Relaxed structures from a DFT study of Hf on C's site at the intrinsic stacking fault on (111) in C (Fd-3m)

They can include metastable forms, forms that only their symmetry keeps from distorting, and reference structures, such as a clean host or a free molecule. Many lattices were held, and may come from another functional. Learned potentials proposed many of the starting structures, and made any amorphous part.

A periodic cell with the fault and a point defect at one site (263 C and 1 Hf atoms), relaxed in r2SCAN:
264
Lattice="7.5537 -4.3611 0 0 8.7223 0 0 0 22.6721" pbc="T T T"
C 3.778 -2.181 1.509
C 6.296 -2.181 1.51
C 0.001 0 1.509
C 2.519 0 1.509
C 5.037 0 1.509
C 1.26 2.18 1.509
C 3.778 2.18 1.51
C 6.296 2.18 1.509
C 0.001 4.36 1.509
C 2.519 4.36 1.509
C 5.037 4.361 1.509
C 1.26 6.541 1.51
C 5.036 -2.908 2.022
C 1.26 -0.728 2.022
C 3.777 -0.727 2.021
C 6.295 -0.727 2.022
C 0.001 1.453 2.022
C 2.519 1.453 2.022
C 5.037 1.453 2.021
C 1.26 3.633 2.021
C 3.778 3.634 2.022
C 6.296 3.634 2.021
C 0.001 5.814 2.022
C 2.519 5.814 2.021
C 5.036 -2.908 3.559
C 1.26 -0.728 3.559
C 3.777 -0.727 3.557
C 6.295 -0.727 3.559
C 0.001 1.453 3.559
C 2.52 1.453 3.559
C 5.038 1.454 3.559
C 1.26 3.633 3.557
C 3.779 3.634 3.559
C 6.297 3.634 3.557
C 0.001 5.813 3.559
C 2.519 5.813 3.559
C 6.295 -3.635 4.07
C 2.519 -1.455 4.07
C 5.034 -1.453 4.07
C 1.26 0.726 4.072
C 3.779 0.727 4.07
C 6.296 0.726 4.073
C 0 2.908 4.07
C 2.52 2.908 4.07
C 5.04 2.909 4.07
C 1.26 5.084 4.069
C 3.778 5.087 4.073
C 0.001 7.267 4.07
C 6.293 -3.634 5.607
C 5.032 -1.452 5.606
C 7.553 -1.452 5.607
C 1.26 0.726 5.61
C 3.781 0.728 5.607
C 6.296 0.726 5.613
C 2.521 2.909 5.607
C 5.041 2.91 5.606
C 1.26 5.082 5.605
C 3.778 5.087 5.613
C 0.001 7.265 5.607
C 2.519 7.265 5.607
C 3.777 -2.181 6.125
C 6.287 -2.176 6.112
C 2.522 -0.002 6.118
C 5.036 0.001 6.125
C 1.26 2.184 6.118
C 3.788 2.186 6.112
C 6.297 2.18 6.125
C 0.001 4.359 6.125
C 2.519 4.359 6.125
C 5.038 4.362 6.125
C 7.552 4.359 6.118
C 1.26 6.53 6.112
C 6.281 -2.172 7.641
C 3.793 2.189 7.641
C 1.26 6.524 7.641
C 2.526 -0.004 7.65
C 5.036 0.002 7.668
C 1.26 2.188 7.651
C 6.298 2.18 7.668
C 0 4.359 7.668
C 2.52 4.359 7.668
C 5.038 4.363 7.668
C 7.548 4.357 7.651
C 3.776 6.541 7.668
C 7.524 -2.89 8.136
C 2.55 1.471 8.136
C 1.26 7.96 8.136
C 5.034 -2.904 8.178
C 3.777 -0.727 8.183
C 6.291 -0.726 8.178
C 5.04 1.457 8.178
C 1.26 3.633 8.183
C 3.783 3.635 8.178
C 6.297 3.634 8.183
C 0.002 5.81 8.178
C 2.518 5.81 8.178
C 5.034 -2.904 9.725
C 7.534 -2.895 9.656
C 3.777 -0.726 9.735
C 6.291 -0.726 9.725
C 2.54 1.465 9.655
C 5.04 1.457 9.724
C 1.26 3.633 9.735
C 3.783 3.635 9.725
C 6.297 3.635 9.735
C 0.003 5.81 9.725
C 2.517 5.81 9.725
C 1.26 7.971 9.655
C 1.26 0.727 9.897
C 6.29 -3.627 10.244
C 7.545 -1.453 10.244
C 3.784 0.734 10.244
C 6.296 0.727 10.245
C 2.528 2.908 10.244
C 3.778 5.088 10.245
C 0.005 7.26 10.244
C 2.515 7.26 10.244
C 5.031 -1.451 10.251
C 5.042 2.91 10.251
C 1.26 5.081 10.251
C 5.021 -1.445 11.824
C 7.498 -1.408 11.839
Hf 1.26 0.727 11.824
C 6.296 0.727 11.818
C 3.846 0.753 11.839
C 7.543 2.835 11.839
C 5.052 2.916 11.824
C 2.576 2.953 11.838
C 1.26 5.07 11.824
C 3.778 5.088 11.817
C 6.228 5.114 11.839
C 2.53 7.196 11.839
C 6.263 -0.682 12.343
C 7.532 1.403 12.344
C 5.092 1.459 12.344
C 3.81 3.679 12.344
C 2.542 5.764 12.343
C 4.982 5.82 12.343
C 3.775 -0.726 12.358
C 1.26 3.632 12.358
C 6.298 3.635 12.358
C 7.241 -2.727 12.488
C 2.832 1.635 12.487
C 1.26 7.633 12.487
C 3.775 -0.725 13.927
C 6.284 -0.711 13.922
C 7.547 1.436 13.922
C 2.588 1.494 13.95
C 5.056 1.456 13.922
C 1.26 3.631 13.927
C 6.299 3.636 13.927
C 3.789 3.65 13.922
C 2.527 5.797 13.922
C 5.017 5.817 13.922
C 7.486 -2.868 13.95
C 1.26 7.916 13.95
C 5.032 -1.451 14.439
C 1.26 0.727 14.41
C 6.296 0.727 14.447
C 5.042 2.91 14.439
C 1.26 5.083 14.439
C 3.778 5.088 14.447
C 7.542 -1.435 14.463
C 3.8 0.729 14.463
C 2.532 2.926 14.463
C 7.545 2.887 14.463
C 6.273 5.09 14.463
C 2.529 7.248 14.463
C 5.036 -1.453 15.983
C 7.552 -1.444 15.99
C 1.26 0.727 15.964
C 3.788 0.725 15.99
C 6.296 0.727 15.987
C 2.522 2.917 15.99
C 5.037 2.908 15.983
C 7.547 2.9 15.99
C 1.26 5.088 15.983
C 3.778 5.088 15.987
C 6.286 5.086 15.99
C 2.526 7.261 15.99
C 3.781 -2.183 16.502
C 6.293 -2.179 16.498
C 2.521 -0.001 16.489
C 5.04 -0.001 16.502
C 1.26 2.183 16.489
C 3.78 2.182 16.498
C 6.292 2.178 16.502
C 0.001 4.365 16.502
C 2.519 4.365 16.502
C 5.033 4.36 16.502
C 7.553 4.36 16.489
C 1.26 6.539 16.498
C 3.78 -2.181 18.037
C 6.295 -2.18 18.035
C 0.002 0 18.03
C 2.518 0 18.03
C 5.038 -0.001 18.037
C 1.26 2.18 18.03
C 3.779 2.181 18.035
C 6.294 2.18 18.037
C 0.001 4.363 18.037
C 2.519 4.363 18.037
C 5.035 4.36 18.037
C 1.26 6.541 18.035
C 5.037 -2.908 18.549
C 1.26 -0.727 18.544
C 3.778 -0.727 18.546
C 6.296 -0.727 18.549
C 0.001 1.453 18.544
C 2.519 1.453 18.544
C 5.037 1.453 18.549
C 1.26 3.634 18.546
C 3.777 3.634 18.549
C 6.296 3.634 18.546
C 0.001 5.815 18.549
C 2.519 5.815 18.549
C 5.037 -2.908 20.085
C 1.26 -0.727 20.082
C 3.778 -0.727 20.083
C 6.296 -0.727 20.085
C 0.002 1.453 20.082
C 2.519 1.453 20.082
C 5.037 1.453 20.085
C 1.26 3.633 20.083
C 3.778 3.634 20.085
C 6.296 3.634 20.083
C 0.001 5.815 20.085
C 2.519 5.815 20.085
C 6.296 -3.635 20.595
C 2.519 -1.454 20.595
C 5.037 -1.454 20.596
C 1.26 0.726 20.594
C 3.778 0.727 20.595
C 6.296 0.727 20.596
C 0.002 2.907 20.595
C 2.519 2.907 20.595
C 5.037 2.907 20.596
C 1.26 5.088 20.596
C 3.778 5.088 20.596
C 0.001 7.269 20.595
C 6.296 -3.635 22.132
C 2.519 -1.454 22.132
C 5.037 -1.454 22.133
C 1.26 0.726 22.132
C 3.778 0.727 22.132
C 6.296 0.726 22.133
C 0.001 2.907 22.132
C 2.519 2.907 22.132
C 5.037 2.907 22.133
C 1.26 5.087 22.133
C 3.778 5.088 22.133
C 0.001 7.268 22.132
C 3.778 -2.181 22.644
C 6.296 -2.181 22.644
C 0.001 0 22.644
C 2.519 0 22.644
C 5.037 0 22.644
C 1.26 2.18 22.644
C 3.778 2.18 22.645
C 6.296 2.18 22.644
C 0.001 4.36 22.644
C 2.519 4.36 22.644
C 5.037 4.361 22.644
C 1.26 6.541 22.644

A periodic cell with the fault and a point defect at one site (263 C and 1 Hf atoms), relaxed in r2SCAN:
264
Lattice="7.5537 -4.3611 0 0 8.7223 0 0 0 22.6721" pbc="T T T"
C 3.777 -2.18 1.506
C 6.295 -2.18 1.507
C 0.001 0.001 1.506
C 2.517 0.001 1.506
C 5.036 0 1.506
C 1.259 2.18 1.506
C 3.777 2.181 1.507
C 6.295 2.181 1.506
C 0 4.361 1.506
C 2.518 4.361 1.506
C 5.036 4.362 1.506
C 1.259 6.542 1.507
C 5.036 -2.907 2.018
C 1.259 -0.726 2.019
C 3.776 -0.726 2.016
C 6.295 -0.726 2.018
C 0.001 1.454 2.019
C 2.518 1.454 2.019
C 5.036 1.454 2.018
C 1.259 3.633 2.016
C 3.777 3.635 2.018
C 6.296 3.635 2.016
C 0 5.815 2.018
C 2.518 5.815 2.018
C 5.035 -2.907 3.554
C 1.259 -0.727 3.556
C 3.775 -0.726 3.551
C 6.294 -0.726 3.554
C 0.001 1.454 3.556
C 2.518 1.454 3.556
C 5.037 1.454 3.554
C 1.259 3.632 3.551
C 3.778 3.635 3.554
C 6.297 3.635 3.551
C 0 5.814 3.554
C 2.518 5.814 3.554
C 6.295 -3.634 4.066
C 2.518 -1.454 4.066
C 5.031 -1.451 4.062
C 1.259 0.727 4.071
C 3.777 0.727 4.066
C 6.295 0.727 4.067
C 0 2.908 4.066
C 2.518 2.908 4.066
C 5.042 2.911 4.062
C 1.259 5.082 4.062
C 3.777 5.088 4.067
C 0 7.269 4.066
C 6.293 -3.632 5.602
C 7.551 -1.453 5.602
C 5.027 -1.449 5.593
C 1.259 0.727 5.613
C 3.78 0.729 5.602
C 6.295 0.727 5.606
C 2.522 2.908 5.602
C 5.045 2.913 5.593
C 1.26 5.078 5.593
C 3.777 5.088 5.606
C 0.001 7.265 5.602
C 2.518 7.265 5.602
C 6.277 -2.17 6.097
C 2.52 -0.001 6.121
C 5.034 0.003 6.117
C 1.26 2.183 6.121
C 3.795 2.191 6.097
C 6.299 2.181 6.117
C -0.001 4.358 6.117
C 2.52 4.357 6.117
C 5.039 4.364 6.117
C 7.552 4.36 6.121
C 1.259 6.521 6.097
C 3.774 6.542 6.117
C 6.266 -2.164 7.615
C 3.807 2.197 7.615
C 1.26 6.508 7.615
C 2.528 -0.006 7.662
C 5.036 0.006 7.659
C 7.55 -0.004 7.659
C 1.26 2.191 7.662
C 6.301 2.178 7.659
C 2.523 4.357 7.659
C 5.037 4.367 7.659
C 7.545 4.356 7.662
C 3.772 6.539 7.659
C 7.501 -2.877 8.138
C 2.572 1.484 8.138
C 1.26 7.933 8.138
C 3.779 -0.728 8.179
C 6.284 -0.718 8.17
C 7.552 1.439 8.17
C 5.05 1.459 8.17
C 1.26 3.636 8.179
C 3.789 3.643 8.171
C 6.294 3.633 8.179
C 2.521 5.8 8.171
C 5.023 5.82 8.17
C 7.262 -2.739 9.602
C 2.812 1.623 9.602
C 1.26 7.657 9.602
C 3.777 -0.727 9.724
C 6.264 -0.688 9.731
C 7.537 1.406 9.731
C 5.086 1.461 9.731
C 1.26 3.633 9.724
C 6.296 3.634 9.724
C 3.809 3.673 9.731
C 2.537 5.768 9.731
C 4.987 5.822 9.731
C 7.499 -1.411 10.236
C 6.296 0.727 10.248
C 3.843 0.754 10.236
C 7.545 2.837 10.236
C 2.575 2.95 10.236
C 3.778 5.088 10.248
C 6.231 5.115 10.236
C 2.528 7.198 10.236
C 5.022 -1.446 10.252
Hf 1.26 0.726 10.292
C 5.051 2.915 10.252
C 1.26 5.071 10.252
C 6.291 -3.628 11.835
C 5.033 -1.452 11.826
C 7.547 -1.453 11.835
C 3.783 0.733 11.835
C 6.296 0.727 11.825
C 2.527 2.908 11.835
C 5.04 2.909 11.826
C 1.26 5.083 11.826
C 3.778 5.088 11.825
C 0.004 7.261 11.835
C 2.516 7.261 11.835
C 1.26 0.727 12.186
C 3.778 -0.727 12.347
C 1.26 3.634 12.347
C 6.296 3.634 12.347
C 5.033 -2.906 12.354
C 7.536 -2.897 12.431
C 6.292 -0.725 12.354
C 2.537 1.464 12.431
C 5.041 1.455 12.354
C 3.781 3.636 12.354
C 0.001 5.81 12.354
C 2.519 5.81 12.354
C 1.26 7.974 12.431
C 5.031 -2.905 13.924
C 3.774 -0.725 13.924
C 6.291 -0.724 13.924
C 5.042 1.456 13.924
C 1.26 3.63 13.924
C 3.782 3.638 13.924
C 6.3 3.636 13.924
C 0 5.809 13.924
C 2.52 5.809 13.924
C 7.526 -2.891 13.98
C 2.547 1.47 13.98
C 1.26 7.962 13.98
C 5.033 -1.452 14.44
C 6.296 0.727 14.441
C 5.04 2.909 14.44
C 1.26 5.084 14.44
C 3.778 5.088 14.441
C 7.548 -1.445 14.459
C 1.26 0.727 14.482
C 3.789 0.728 14.459
C 2.526 2.916 14.459
C 7.55 2.897 14.459
C 6.285 5.089 14.459
C 2.523 7.258 14.459
C 5.036 -1.453 15.982
C 1.26 0.727 16.001
C 3.785 0.724 15.991
C 6.296 0.727 15.983
C 0 2.915 15.991
C 2.52 2.915 15.991
C 5.037 2.908 15.982
C 7.549 2.902 15.991
C 1.26 5.087 15.982
C 3.778 5.088 15.983
C 6.288 5.085 15.992
C 2.525 7.264 15.992
C 3.78 -2.182 16.5
C 6.294 -2.179 16.498
C 2.522 -0.002 16.503
C 5.039 -0.001 16.5
C 1.26 2.185 16.503
C 3.78 2.182 16.498
C 6.293 2.179 16.5
C 0.001 4.364 16.5
C 2.519 4.364 16.5
C 5.034 4.36 16.5
C 7.551 4.359 16.503
C 1.26 6.54 16.498
C 3.78 -2.181 18.036
C 6.295 -2.18 18.035
C 2.521 -0.001 18.037
C 5.038 -0.001 18.036
C 1.26 2.183 18.037
C 3.778 2.181 18.035
C 6.294 2.18 18.036
C 0.001 4.364 18.036
C 2.519 4.363 18.036
C 5.035 4.36 18.036
C 7.553 4.36 18.037
C 1.26 6.541 18.035
C 5.037 -2.908 18.548
C 1.26 -0.727 18.547
C 3.779 -0.728 18.548
C 6.296 -0.726 18.548
C 0 1.454 18.547
C 2.519 1.454 18.547
C 5.036 1.453 18.548
C 1.26 3.636 18.548
C 3.777 3.635 18.548
C 6.294 3.634 18.548
C 0 5.815 18.548
C 2.519 5.815 18.548
C 5.037 -2.907 20.084
C 1.26 -0.727 20.083
C 3.778 -0.727 20.084
C 6.296 -0.727 20.084
C 0 1.454 20.083
C 2.519 1.454 20.083
C 5.036 1.454 20.084
C 1.26 3.635 20.084
C 3.777 3.634 20.084
C 6.295 3.634 20.084
C 0 5.816 20.084
C 2.519 5.816 20.084
C 6.295 -3.634 20.595
C 2.519 -1.453 20.595
C 5.037 -1.454 20.595
C 1.259 0.727 20.594
C 3.777 0.727 20.595
C 6.295 0.727 20.595
C 0.001 2.908 20.595
C 2.518 2.908 20.595
C 5.036 2.907 20.595
C 1.259 5.089 20.595
C 3.777 5.088 20.595
C 0 7.269 20.595
C 6.295 -3.634 22.131
C 2.518 -1.453 22.131
C 5.036 -1.454 22.131
C 1.259 0.727 22.13
C 3.777 0.727 22.131
C 6.295 0.727 22.131
C 0 2.908 22.131
C 2.518 2.908 22.131
C 5.036 2.908 22.131
C 1.259 5.088 22.131
C 3.777 5.088 22.131
C 0 7.269 22.131
C 3.777 -2.18 22.642
C 6.295 -2.18 22.642
C 0.001 0.001 22.642
C 2.518 0 22.642
C 5.036 0 22.642
C 1.259 2.18 22.642
C 3.777 2.181 22.643
C 6.295 2.181 22.642
C 0 4.361 22.642
C 2.518 4.361 22.642
C 5.036 4.362 22.642
C 1.259 6.542 22.643

A periodic cell with the fault and a point defect at one site (263 C and 1 Hf atoms), relaxed in r2SCAN:
264
Lattice="7.5537 -4.3611 0 0 8.7223 0 0 0 22.6721" pbc="T T T"
C 3.777 -2.182 1.503
C 6.295 -2.18 1.503
C 0.001 0 1.501
C 2.518 -0.001 1.503
C 5.036 0 1.501
C 1.259 2.181 1.504
C 3.778 2.18 1.503
C 6.296 2.181 1.503
C 0 4.361 1.503
C 2.518 4.36 1.501
C 5.037 4.361 1.503
C 1.259 6.541 1.503
C 5.036 -2.908 2.016
C 3.778 -0.728 2.014
C 6.293 -0.726 2.013
C 0 1.454 2.014
C 2.518 1.453 2.016
C 5.037 1.454 2.014
C 1.259 3.635 2.014
C 3.778 3.635 2.014
C 6.298 3.635 2.013
C 0.001 5.815 2.016
C 2.518 5.812 2.013
C 1.259 7.994 2.014
C 6.292 -0.725 3.549
C 6.299 3.636 3.549
C 2.518 5.811 3.549
C 5.036 -2.907 3.556
C 7.552 -2.906 3.551
C 3.778 -0.73 3.551
C 2.518 1.454 3.555
C 5.039 1.455 3.551
C 1.257 3.636 3.551
C 3.779 3.636 3.551
C 0 5.815 3.556
C 1.259 7.993 3.551
C 6.295 -3.634 4.068
C 5.036 -1.454 4.068
C 7.546 -1.449 4.057
C 1.256 0.725 4.063
C 3.781 0.725 4.063
C 6.295 0.728 4.068
C 2.518 2.911 4.063
C 5.045 2.912 4.057
C 1.259 5.088 4.068
C 3.778 5.088 4.068
C 0.001 7.268 4.068
C 2.518 7.259 4.057
C 6.294 -3.633 5.611
C 5.036 -1.455 5.61
C 7.541 -1.446 5.587
C 1.253 0.723 5.597
C 3.784 0.723 5.597
C 6.296 0.728 5.611
C 2.518 2.915 5.597
C 5.049 2.915 5.587
C 1.258 5.088 5.611
C 3.778 5.088 5.61
C 0.001 7.268 5.61
C 2.518 7.254 5.587
C 6.294 -2.18 6.122
C 2.518 -0.033 6.085
C 5.04 -0.002 6.124
C 7.553 0.001 6.122
C 1.231 2.197 6.085
C 3.806 2.197 6.084
C 6.297 2.182 6.122
C 2.518 4.365 6.124
C 5.038 4.362 6.122
C 7.551 4.359 6.124
C 1.259 6.54 6.122
C 3.777 6.54 6.122
C 2.518 -0.017 7.607
C 1.245 2.189 7.608
C 3.792 2.189 7.607
C 3.779 -2.178 7.67
C 6.296 -2.183 7.67
C 5.044 -0.004 7.672
C 6.294 2.179 7.67
C 0.003 4.362 7.67
C 2.518 4.37 7.672
C 5.034 4.362 7.67
C 7.547 4.357 7.672
C 1.258 6.544 7.67
C 2.519 1.454 7.859
C 5.036 -2.907 8.185
C 7.548 -2.917 8.185
C 3.789 -0.727 8.185
C 6.305 -0.732 8.191
C 5.042 1.444 8.185
C 1.265 3.644 8.185
C 3.772 3.644 8.185
C 6.286 3.629 8.191
C 0.001 5.815 8.185
C 2.518 5.826 8.191
C 1.248 7.995 8.186
C 5.036 -2.907 9.734
C 6.312 -0.737 9.741
C 6.278 3.625 9.741
C 0 5.815 9.734
C 2.518 5.835 9.741
C 7.485 -2.931 9.756
C 3.832 -0.774 9.755
C 5.105 1.43 9.756
Hf 2.518 1.454 9.805
C 1.246 3.706 9.756
C 3.791 3.706 9.756
C 1.204 7.948 9.756
C 5.068 -1.5 10.256
C 2.518 -1.45 10.275
C 6.351 0.722 10.256
C 0.004 2.906 10.275
C 5.033 2.906 10.275
C 7.522 2.861 10.256
C 1.236 5.139 10.256
C 3.801 5.139 10.256
C 6.239 5.083 10.256
C 0.932 0.538 10.405
C 4.104 0.538 10.404
C 2.518 3.285 10.405
C 2.518 -1.451 11.842
C 5.048 -1.47 11.836
C 6.316 0.725 11.836
C 0.003 2.906 11.842
C 5.034 2.906 11.842
C 7.542 2.891 11.836
C 1.25 5.107 11.836
C 3.786 5.107 11.836
C 6.275 5.086 11.836
C 1.185 0.684 11.864
C 3.851 0.684 11.864
C 2.518 2.994 11.864
C 2.518 1.454 12.331
C 5.036 -2.907 12.365
C 7.529 -2.908 12.382
C 3.79 -0.747 12.382
C 6.299 -0.729 12.357
C 5.06 1.453 12.382
C 6.291 3.632 12.357
C 1.248 3.656 12.382
C 3.789 3.656 12.382
C 0 5.815 12.365
C 2.518 5.82 12.357
C 1.246 7.975 12.382
C 5.036 -2.908 13.927
C 7.544 -2.904 13.931
C 3.779 -0.737 13.931
C 6.294 -0.726 13.924
C 2.518 1.454 13.908
C 5.045 1.457 13.931
C 1.252 3.641 13.931
C 3.784 3.641 13.931
C 6.296 3.635 13.924
C 0 5.815 13.927
C 2.518 5.814 13.924
C 1.257 7.986 13.931
C 5.038 -1.456 14.445
C 7.55 -1.452 14.446
C 1.258 0.726 14.435
C 3.778 0.726 14.435
C 6.298 0.726 14.445
C 2.518 2.909 14.435
C 5.04 2.909 14.446
C 7.552 2.905 14.445
C 1.258 5.09 14.445
C 3.778 5.09 14.445
C 6.292 5.088 14.445
C 2.518 7.264 14.446
C 5.037 -1.454 15.98
C 7.553 -1.453 15.98
C 1.26 0.727 15.974
C 3.776 0.727 15.974
C 6.296 0.726 15.98
C 2.518 2.906 15.974
C 5.037 2.908 15.98
C 7.553 2.907 15.98
C 1.259 5.089 15.98
C 3.777 5.089 15.98
C 6.294 5.087 15.98
C 2.518 7.267 15.98
C 3.777 -2.181 16.493
C 6.295 -2.181 16.493
C 0 0 16.49
C 2.518 0 16.489
C 5.036 0 16.49
C 1.259 2.18 16.489
C 3.777 2.18 16.489
C 6.295 2.18 16.493
C 0 4.361 16.493
C 2.518 4.361 16.49
C 5.036 4.361 16.493
C 1.259 6.542 16.493
C 3.777 -2.181 18.029
C 6.295 -2.181 18.029
C 0.001 0 18.027
C 2.518 0 18.027
C 5.035 0 18.027
C 1.259 2.18 18.027
C 3.777 2.18 18.027
C 6.295 2.18 18.029
C 0 4.361 18.029
C 2.518 4.36 18.027
C 5.036 4.361 18.029
C 1.259 6.542 18.029
C 5.036 -2.908 18.541
C 1.259 -0.727 18.54
C 3.777 -0.727 18.54
C 6.295 -0.727 18.54
C 0 1.454 18.54
C 2.518 1.453 18.539
C 5.036 1.454 18.54
C 1.259 3.634 18.54
C 3.777 3.634 18.54
C 6.295 3.634 18.54
C 0 5.815 18.541
C 2.518 5.815 18.54
C 5.036 -2.908 20.077
C 1.259 -0.727 20.077
C 3.777 -0.727 20.077
C 6.295 -0.727 20.077
C 0.001 1.454 20.077
C 2.518 1.453 20.076
C 5.036 1.454 20.077
C 1.259 3.634 20.077
C 3.777 3.634 20.077
C 6.295 3.634 20.077
C 0 5.815 20.077
C 2.518 5.814 20.077
C 6.295 -3.634 20.588
C 2.518 -1.454 20.589
C 5.036 -1.454 20.589
C 1.26 0.727 20.588
C 3.777 0.727 20.588
C 6.295 0.727 20.588
C 0 2.907 20.589
C 2.518 2.907 20.588
C 5.036 2.907 20.589
C 1.259 5.088 20.588
C 3.777 5.088 20.589
C 0.001 7.268 20.589
C 6.295 -3.634 22.125
C 2.518 -1.454 22.126
C 5.036 -1.454 22.125
C 1.26 0.727 22.125
C 3.777 0.727 22.125
C 6.295 0.727 22.125
C 0 2.907 22.126
C 2.518 2.907 22.125
C 5.036 2.907 22.126
C 1.259 5.088 22.125
C 3.777 5.088 22.125
C 0.001 7.268 22.125
C 3.777 -2.181 22.638
C 6.295 -2.181 22.637
C 0.001 0 22.637
C 2.518 0 22.638
C 5.036 0 22.637
C 1.259 2.18 22.638
C 3.777 2.18 22.638
C 6.296 2.181 22.638
C 0 4.361 22.637
C 2.518 4.36 22.637
C 5.036 4.361 22.638
C 1.259 6.541 22.638
